Relaxed crystal structures

LiNpSb2 (P4/nmm), relaxed in r2SCAN+rVV10:
{"group": "P4/nmm", "origin": 2, "cell": {"a": 4.285, "c": 10.871}, "sites": [["Li", "2a", 0.75, 0.25, 0], ["Np", "2c", 0.25, 0.25, 0.2687], ["Sb", "2b", 0.75, 0.25, 0.5], ["Sb", "2c", 0.25, 0.25, 0.8346]]}

CeZnSbO (P4/nmm), relaxed in r2SCAN+rVV10:
{"group": "P4/nmm", "origin": 2, "cell": {"a": 4.173, "c": 9.456}, "sites": [["Ce", "2c", 0.25, 0.25, 0.3795], ["Zn", "2a", 0.75, 0.25, 0], ["Sb", "2c", 0.25, 0.25, 0.8184], ["O", "2b", 0.75, 0.25, 0.5]]}

UAuSb2 (P4/nmm), relaxed in r2SCAN+rVV10:
{"group": "P4/nmm", "origin": 2, "cell": {"a": 4.395, "c": 10.039}, "sites": [["U", "2c", 0.25, 0.25, 0.2561], ["Au", "2a", 0.75, 0.25, 0], ["Sb", "2b", 0.75, 0.25, 0.5], ["Sb", "2c", 0.25, 0.25, 0.8155]]}

LaMnSbO (P4/nmm), relaxed in r2SCAN+rVV10:
{"group": "P4/nmm", "origin": 2, "cell": {"a": 4.23, "c": 9.519}, "sites": [["La", "2c", 0.25, 0.25, 0.38], ["Mn", "2a", 0.75, 0.25, 0], ["Sb", "2c", 0.25, 0.25, 0.821], ["O", "2b", 0.75, 0.25, 0.5]]}

BaMnSbF (P4/nmm), relaxed in r2SCAN+rVV10:
{"group": "P4/nmm", "origin": 2, "cell": {"a": 4.458, "c": 9.737}, "sites": [["Ba", "2c", 0.25, 0.25, 0.3535], ["Mn", "2a", 0.75, 0.25, 0], ["Sb", "2c", 0.25, 0.25, 0.8338], ["F", "2b", 0.75, 0.25, 0.5]]}

URuSb2 (P4/nmm), relaxed in r2SCAN+rVV10:
{"group": "P4/nmm", "origin": 2, "cell": {"a": 4.383, "c": 9.358}, "sites": [["U", "2c", 0.25, 0.25, 0.2363], ["Ru", "2a", 0.75, 0.25, 0], ["Sb", "2b", 0.75, 0.25, 0.5], ["Sb", "2c", 0.25, 0.25, 0.8388]]}

SrMnSbF (P4/nmm), relaxed in r2SCAN+rVV10:
{"group": "P4/nmm", "origin": 2, "cell": {"a": 4.302, "c": 9.381}, "sites": [["Sr", "2c", 0.25, 0.25, 0.3635], ["Mn", "2a", 0.75, 0.25, 0], ["Sb", "2c", 0.25, 0.25, 0.8208], ["F", "2b", 0.75, 0.25, 0.5]]}

UPdSb2 (P4/nmm), relaxed in r2SCAN+rVV10:
{"group": "P4/nmm", "origin": 2, "cell": {"a": 4.375, "c": 9.712}, "sites": [["U", "2c", 0.25, 0.25, 0.2479], ["Pd", "2a", 0.75, 0.25, 0], ["Sb", "2b", 0.75, 0.25, 0.5], ["Sb", "2c", 0.25, 0.25, 0.8309]]}

GdCuSb2 (P4/nmm), relaxed in r2SCAN+rVV10:
{"group": "P4/nmm", "origin": 2, "cell": {"a": 4.273, "c": 9.974}, "sites": [["Gd", "2c", 0.25, 0.25, 0.2513], ["Cu", "2a", 0.75, 0.25, 0], ["Sb", "2b", 0.75, 0.25, 0.5], ["Sb", "2c", 0.25, 0.25, 0.8442]]}

SrMnSb2 (P4/nmm), relaxed in r2SCAN+rVV10:
{"group": "P4/nmm", "origin": 2, "cell": {"a": 4.391, "c": 11.562}, "sites": [["Sr", "2c", 0.25, 0.25, 0.2734], ["Mn", "2a", 0.75, 0.25, 0], ["Sb", "2b", 0.75, 0.25, 0.5], ["Sb", "2c", 0.25, 0.25, 0.8567]]}

CeCoSb2 (P4/nmm), relaxed in r2SCAN+rVV10:
{"group": "P4/nmm", "origin": 2, "cell": {"a": 4.365, "c": 9.594}, "sites": [["Ce", "2c", 0.25, 0.25, 0.2351], ["Co", "2a", 0.75, 0.25, 0], ["Sb", "2b", 0.75, 0.25, 0.5], ["Sb", "2c", 0.25, 0.25, 0.8622]]}

CeNiSb2 (P4/nmm), relaxed in r2SCAN+rVV10:
{"group": "P4/nmm", "origin": 2, "cell": {"a": 4.374, "c": 9.705}, "sites": [["Ce", "2c", 0.25, 0.25, 0.2387], ["Ni", "2a", 0.75, 0.25, 0], ["Sb", "2b", 0.75, 0.25, 0.5], ["Sb", "2c", 0.25, 0.25, 0.867]]}
